Relaxed structures from a DFT study of one Mg atom on free-standing monolayer 1T-HfS2 with one S vacancy in the upper face

They can include metastable forms and reference structures, such as a clean host or a free molecule. Learned potentials proposed many of the starting structures, and made any amorphous part.

A slab (Hf16MgS31), relaxed in r2SCAN+rVV10:
48
Lattice="14.5334 0 0 -7.2667 12.5863 0 0 0 17" pbc="T T F"
S -0.001 2.127 6.725
S 3.769 2.188 6.788
S 10.761 2.189 6.787
S -5.473 11.491 6.781
S 5.471 11.49 6.78
S -1.87 5.252 6.87
S 1.868 5.252 6.87
S 7.265 8.302 6.909
S -3.668 8.355 6.926
S -0.001 8.384 6.888
S 3.666 8.354 6.925
S -1.81 11.563 6.882
S 1.808 11.563 6.881
S 7.265 2.131 6.97
S 5.48 5.261 6.972
S 9.05 5.261 6.971
Hf 1.95 1.08 7.93
Hf 12.58 1.08 7.927
Hf -0.002 4.245 8.199
Hf 7.265 10.351 8.168
Hf -1.815 7.342 8.332
Hf 1.81 7.343 8.332
Hf -3.605 10.47 8.295
Hf -0.002 10.476 8.311
Hf 3.601 10.47 8.293
Hf 5.48 1.046 8.376
Hf 9.05 1.046 8.375
Hf 3.672 4.22 8.371
Hf 10.858 4.219 8.37
Hf 5.424 7.311 8.445
Hf 9.105 7.31 8.444
Hf 7.265 4.201 8.485
S 3.49 0.037 9.648
S 11.039 0.037 9.646
S 1.736 3.012 9.7
S 12.792 3.012 9.699
S -0.003 6.24 9.74
S -3.597 6.284 9.84
S 3.591 6.285 9.841
S -5.502 9.538 9.755
S -1.835 9.452 9.773
S 1.83 9.453 9.773
S 5.496 9.539 9.755
S -0.002 12.57 9.81
S 5.408 3.117 9.855
S 9.12 3.117 9.855
S 7.264 6.309 9.887
Mg -0.004 1.269 10.275

A slab (Hf16MgS31), relaxed in r2SCAN+rVV10:
48
Lattice="14.5334 0 0 -7.2667 12.5863 0 0 0 17" pbc="T T F"
S 7.268 8.153 6.712
S -5.382 11.604 6.714
S 5.381 11.605 6.715
S -0.001 2.109 6.887
S 3.715 2.161 6.923
S 10.817 2.162 6.922
S -3.64 8.367 6.921
S -0.001 8.404 6.933
S 3.639 8.367 6.92
S -1.779 11.611 6.923
S 1.778 11.612 6.919
S -1.845 5.239 6.962
S 1.844 5.24 6.963
S 5.459 5.207 7.001
S 9.076 5.208 7.005
S 7.267 2.123 7.056
Hf 7.266 10.336 7.694
Hf 1.908 1.122 8.169
Hf 12.623 1.121 8.166
Hf -3.59 10.495 8.253
Hf 3.585 10.496 8.25
Hf -0.002 4.219 8.373
Hf 5.436 7.305 8.368
Hf 9.095 7.306 8.371
Hf -1.809 7.351 8.373
Hf 1.806 7.351 8.371
Hf -0.002 10.486 8.383
Hf 5.474 1.055 8.471
Hf 9.058 1.055 8.47
Hf 3.639 4.227 8.47
Hf 7.267 4.197 8.538
Hf 10.894 4.225 8.472
S 5.617 9.632 9.603
S 8.911 9.633 9.603
S -3.768 12.564 9.749
S 3.765 12.563 9.749
S 1.774 3.047 9.796
S 12.755 3.046 9.796
S -0.002 6.296 9.817
S -1.873 9.476 9.796
S 1.868 9.476 9.792
S 5.425 3.141 9.934
S 9.103 3.14 9.938
S -3.649 6.35 9.863
S 3.642 6.35 9.861
S 7.263 6.375 9.851
S -0.003 12.567 9.896
Mg 7.25 11.657 10.288

A slab (Hf16MgS31), relaxed in r2SCAN+rVV10:
48
Lattice="14.5334 0 0 -7.2667 12.5863 0 0 0 17" pbc="T T F"
S 7.265 8.231 6.433
S 3.782 2.171 6.484
S 10.747 2.171 6.483
S -0.001 2.016 6.635
S 7.265 2.093 6.644
S 5.483 5.203 6.601
S 9.048 5.204 6.603
S -1.834 5.258 6.614
S 1.83 5.258 6.612
S -3.621 8.409 6.602
S -0.002 8.41 6.627
S 3.616 8.408 6.598
S -1.788 11.555 6.626
S 1.781 11.556 6.623
S 5.492 11.556 6.648
S -5.5 11.557 6.658
Hf 7.261 10.205 7.725
Hf 2.075 1.21 7.798
Hf 12.455 1.208 7.793
Hf -0.001 4.211 8.026
Hf 5.373 7.264 7.971
Hf 9.155 7.264 7.972
Hf -3.545 10.511 8.043
Hf 3.541 10.509 8.036
Hf 5.515 1.044 8.132
Hf 9.015 1.044 8.132
Hf 7.264 4.127 8.106
Hf 3.667 4.263 8.08
Hf 10.864 4.262 8.081
Hf -1.806 7.348 8.059
Hf 1.802 7.348 8.057
Hf -0.002 10.475 8.095
S 3.545 0.039 9.44
S 10.987 0.037 9.435
S 1.816 3.074 9.425
S 12.716 3.072 9.422
S 5.44 3.16 9.55
S 9.09 3.159 9.549
S -0.002 6.265 9.502
S 3.651 6.318 9.542
S 10.878 6.317 9.543
S -1.844 9.439 9.539
S 1.841 9.439 9.535
S 5.5 9.505 9.478
S 9.023 9.505 9.48
S 7.265 0 9.606
S 7.265 6.285 9.559
Mg 7.26 8.391 10.567

A slab (Hf16MgS31), relaxed in r2SCAN+rVV10:
48
Lattice="14.5334 0 0 -7.2667 12.5863 0 0 0 17" pbc="T T F"
S -5.445 11.536 6.726
S -0.076 2.119 6.781
S 3.758 2.184 6.781
S 7.257 8.243 6.779
S 5.395 11.596 6.786
S 10.806 2.154 6.909
S -1.886 5.249 6.926
S 1.818 5.256 6.884
S -3.674 8.358 6.87
S -0.029 8.41 6.886
S 3.627 8.391 6.88
S -1.805 11.593 6.878
S 1.781 11.597 6.927
S 7.277 2.131 6.971
S 5.461 5.242 6.963
S 9.064 5.222 6.976
Hf 1.888 1.166 7.93
Hf 7.201 10.369 7.927
Hf 12.577 1.126 8.176
Hf -3.615 10.476 8.198
Hf -0.025 4.24 8.293
Hf -1.833 7.357 8.338
Hf 1.783 7.361 8.313
Hf -0.022 10.495 8.338
Hf 3.579 10.486 8.298
Hf 5.472 1.083 8.369
Hf 9.024 1.055 8.446
Hf 3.624 4.241 8.365
Hf 10.869 4.239 8.446
Hf 5.406 7.331 8.367
Hf 9.064 7.306 8.365
Hf 7.249 4.206 8.486
S 1.757 3.02 9.646
S 5.53 9.552 9.648
S 3.45 0.015 9.7
S -1.891 9.479 9.742
S 8.978 9.588 9.694
S 10.985 0.006 9.762
S 5.379 3.142 9.844
S 12.754 3.07 9.757
S -3.652 6.343 9.844
S -0.022 6.284 9.774
S 3.593 6.313 9.81
S 7.236 6.353 9.849
S 1.811 9.458 9.772
S -0.055 12.569 9.845
S 9.071 3.152 9.887
Mg -6.194 11.966 10.274

A slab (Hf16MgS31), relaxed in r2SCAN+rVV10:
48
Lattice="14.5334 0 0 -7.2667 12.5863 0 0 0 17" pbc="T T F"
Mg 7.262 10.511 6.272
S 3.755 2.161 7.532
S 10.776 2.16 7.532
S -1.836 5.258 7.636
S 1.833 5.258 7.637
S -0.002 2.007 7.676
S 7.265 2.118 7.697
S 5.474 5.287 7.701
S 9.056 5.286 7.704
S -3.669 8.406 7.728
S -0.001 8.389 7.653
S 3.665 8.405 7.729
S 7.265 8.435 7.704
S -1.842 11.527 7.703
S 1.839 11.525 7.701
S -5.602 11.49 7.852
S 5.597 11.49 7.853
Hf 2.051 1.231 8.884
Hf 12.478 1.229 8.884
Hf -0.001 4.217 9.053
Hf 3.666 4.274 9.127
Hf 10.864 4.273 9.127
Hf -1.804 7.33 9.096
Hf 1.801 7.33 9.098
Hf -0.001 10.488 9.099
Hf 5.511 1.063 9.152
Hf 9.019 1.061 9.153
Hf 7.263 4.213 9.176
Hf 5.381 7.287 9.231
Hf 9.147 7.288 9.229
Hf -3.571 10.459 9.202
Hf 3.569 10.459 9.204
Hf 7.263 10.17 9.395
S 3.556 0.059 10.493
S 10.973 0.06 10.494
S 1.802 3.089 10.48
S 12.726 3.09 10.477
S -0.002 6.26 10.531
S 5.431 3.158 10.58
S 9.098 3.158 10.58
S -3.59 6.289 10.649
S 7.266 6.291 10.609
S -1.788 9.423 10.594
S 1.783 9.424 10.593
S -0.002 12.584 10.615
S 3.583 6.29 10.65
S -5.375 9.431 10.723
S 5.371 9.433 10.728

A slab (Hf16MgS31), relaxed in r2SCAN+rVV10:
48
Lattice="14.5334 0 0 -7.2667 12.5863 0 0 0 17" pbc="T T F"
Mg -0.004 0.035 6.36
S 3.769 2.211 7.585
S 10.762 2.211 7.59
S 7.265 8.267 7.586
S -0.005 2.055 7.677
S 7.265 2.161 7.726
S -1.841 5.272 7.669
S 1.836 5.273 7.668
S 5.471 5.265 7.721
S 9.057 5.264 7.726
S -3.652 8.41 7.67
S -0.003 8.426 7.656
S 3.647 8.41 7.668
S -5.518 11.61 7.676
S -1.814 11.593 7.67
S 1.809 11.595 7.669
S 5.513 11.612 7.677
Hf 2.107 1.254 8.943
Hf 12.422 1.252 8.95
Hf 7.264 10.184 8.944
Hf -0.002 4.33 9.114
Hf -1.816 7.376 9.089
Hf 1.81 7.379 9.085
Hf -3.545 10.471 9.118
Hf -0.001 10.52 9.089
Hf 3.544 10.473 9.115
Hf 5.531 1.081 9.184
Hf 8.998 1.081 9.187
Hf 7.264 4.23 9.245
Hf 3.671 4.303 9.182
Hf 10.859 4.303 9.187
Hf 5.405 7.305 9.183
Hf 9.124 7.306 9.185
S 3.557 0.037 10.507
S 10.968 0.037 10.512
S -1.786 3.119 10.512
S 1.78 3.117 10.508
S -5.491 9.538 10.508
S 5.486 9.536 10.509
S 5.426 3.169 10.634
S 9.101 3.17 10.637
S -3.604 6.347 10.64
S -0.001 6.331 10.569
S 3.599 6.346 10.635
S 7.264 6.352 10.634
S -1.815 9.472 10.572
S 1.812 9.472 10.57
S -0.003 12.584 10.64

A slab (Hf16MgS31), relaxed in r2SCAN+rVV10:
48
Lattice="14.5334 0 0 -7.2667 12.5863 0 0 0 17" pbc="T T F"
Mg 14.53 0.002 6.45
S 3.773 2.181 7.467
S 10.758 2.18 7.469
S 7.265 8.228 7.467
S -0.002 2.054 7.573
S 7.265 2.126 7.615
S -1.831 5.245 7.577
S 1.826 5.245 7.577
S 5.472 5.232 7.615
S 9.058 5.231 7.615
S -3.642 8.382 7.577
S -0.002 8.392 7.569
S 3.638 8.382 7.577
S -1.813 11.549 7.577
S 1.809 11.55 7.577
S -5.491 11.561 7.571
S 5.486 11.561 7.573
Hf 2.131 1.233 8.847
Hf 7.265 10.125 8.847
Hf 12.399 1.232 8.851
Hf -0.002 4.321 9.045
Hf -1.821 7.341 8.999
Hf 1.817 7.342 8.999
Hf -3.528 10.427 9.044
Hf 3.523 10.428 9.046
Hf -0.002 10.493 8.999
Hf 5.537 1.049 9.079
Hf 8.992 1.049 9.08
Hf 7.264 4.197 9.129
Hf 3.675 4.275 9.079
Hf 10.854 4.274 9.08
Hf 5.402 7.266 9.079
Hf 9.127 7.266 9.079
S 3.557 0.006 10.408
S 10.971 0.006 10.411
S 1.782 3.081 10.408
S 12.747 3.082 10.41
S 5.49 9.503 10.409
S 9.04 9.502 10.409
S 5.433 3.139 10.526
S 9.096 3.139 10.526
S -0.002 6.307 10.491
S 7.265 6.311 10.526
S -1.808 9.435 10.49
S 1.803 9.434 10.491
S -3.609 6.309 10.55
S 3.605 6.31 10.55
S -0.002 12.557 10.55

A slab (Hf16MgS31), relaxed in r2SCAN+rVV10:
48
Lattice="14.5334 0 0 -7.2667 12.5863 0 0 0 17" pbc="T T F"
Mg 12.89 1.113 6.463
S 0.327 2.328 6.474
S 3.873 2.208 6.717
S -1.757 5.28 6.762
S 1.983 5.338 6.905
S -3.668 8.406 6.914
S 0.063 8.424 6.902
S -1.823 11.485 6.908
S 10.779 2.044 7.03
S 7.266 2.12 7.005
S 9.057 5.269 6.98
S 7.225 8.372 7.036
S -5.671 11.502 7.03
S 5.572 5.285 7.075
S 3.756 8.562 7.248
S 1.993 11.405 7.17
Hf 2.092 1.238 7.921
Hf 0.061 4.254 8.188
Hf 11.044 4.337 8.302
Hf -1.815 7.352 8.281
Hf -3.626 10.499 8.339
S 5.598 12.132 8.279
Hf 5.522 0.986 8.374
Hf 3.755 4.231 8.418
Hf 1.846 7.336 8.376
Hf 9.191 7.251 8.433
Hf -0.059 10.434 8.428
Hf 8.797 0.815 8.493
Hf 7.4 4.123 8.522
Hf 7.329 10.205 8.537
Hf 5.488 7.256 8.633
Hf 3.538 10.444 8.968
Hf 11.512 1.453 9.382
S 3.49 0.066 9.649
S 1.797 3.008 9.596
S 0.021 6.269 9.705
S 9.36 3.002 9.808
S 5.489 3.092 9.849
S -1.636 3.38 9.822
S -1.882 9.387 9.805
S 7.394 6.224 9.947
S -3.54 6.315 9.88
S -5.403 9.436 9.915
S 3.619 6.212 9.951
S 1.657 9.283 10.027
S -0.232 12.448 9.997
S 5.535 9.356 10.116
S 2.986 12.332 10.537

A slab (Hf16MgS31), relaxed in r2SCAN+rVV10:
48
Lattice="14.5334 0 0 -7.2667 12.5863 0 0 0 17" pbc="T T F"
Mg 12.753 1.025 6.268
S 3.77 2.162 7.531
S 7.279 8.242 7.533
S -3.611 8.358 7.64
S -1.778 11.536 7.636
S 7.334 2.091 7.706
S 10.955 2.068 7.705
S -1.803 5.199 7.731
S 1.812 5.22 7.702
S 5.486 5.224 7.698
S 9.124 5.192 7.702
S 0.017 8.38 7.656
S 3.653 8.408 7.705
S -5.507 11.571 7.675
S 1.866 11.55 7.73
S -0.098 1.983 7.858
S 5.504 11.683 7.859
Hf 2.111 1.153 8.88
Hf 7.328 10.182 8.886
Hf 5.554 1.029 9.128
Hf -1.803 7.35 9.101
Hf 1.833 7.333 9.102
Hf 9.153 7.261 9.129
Hf -3.596 10.466 9.055
Hf 0.001 10.473 9.096
Hf 9.021 1.011 9.23
Hf 3.693 4.236 9.153
Hf 7.301 4.179 9.179
Hf 0.023 4.255 9.206
Hf 10.903 4.273 9.233
Hf 5.448 7.272 9.151
Hf 3.594 10.439 9.204
Hf 12.457 1.205 9.395
S 3.597 0.01 10.475
S 1.849 3.04 10.493
S -1.826 9.448 10.533
S 5.558 9.467 10.493
S 9.059 9.47 10.482
S 5.468 3.117 10.581
S 9.099 3.138 10.613
S 0.02 6.32 10.595
S 3.652 6.285 10.616
S 7.302 6.294 10.581
S 1.806 9.413 10.597
S -1.767 3.209 10.732
S -3.594 6.328 10.653
S -0.008 12.539 10.65
S 3.605 12.517 10.723
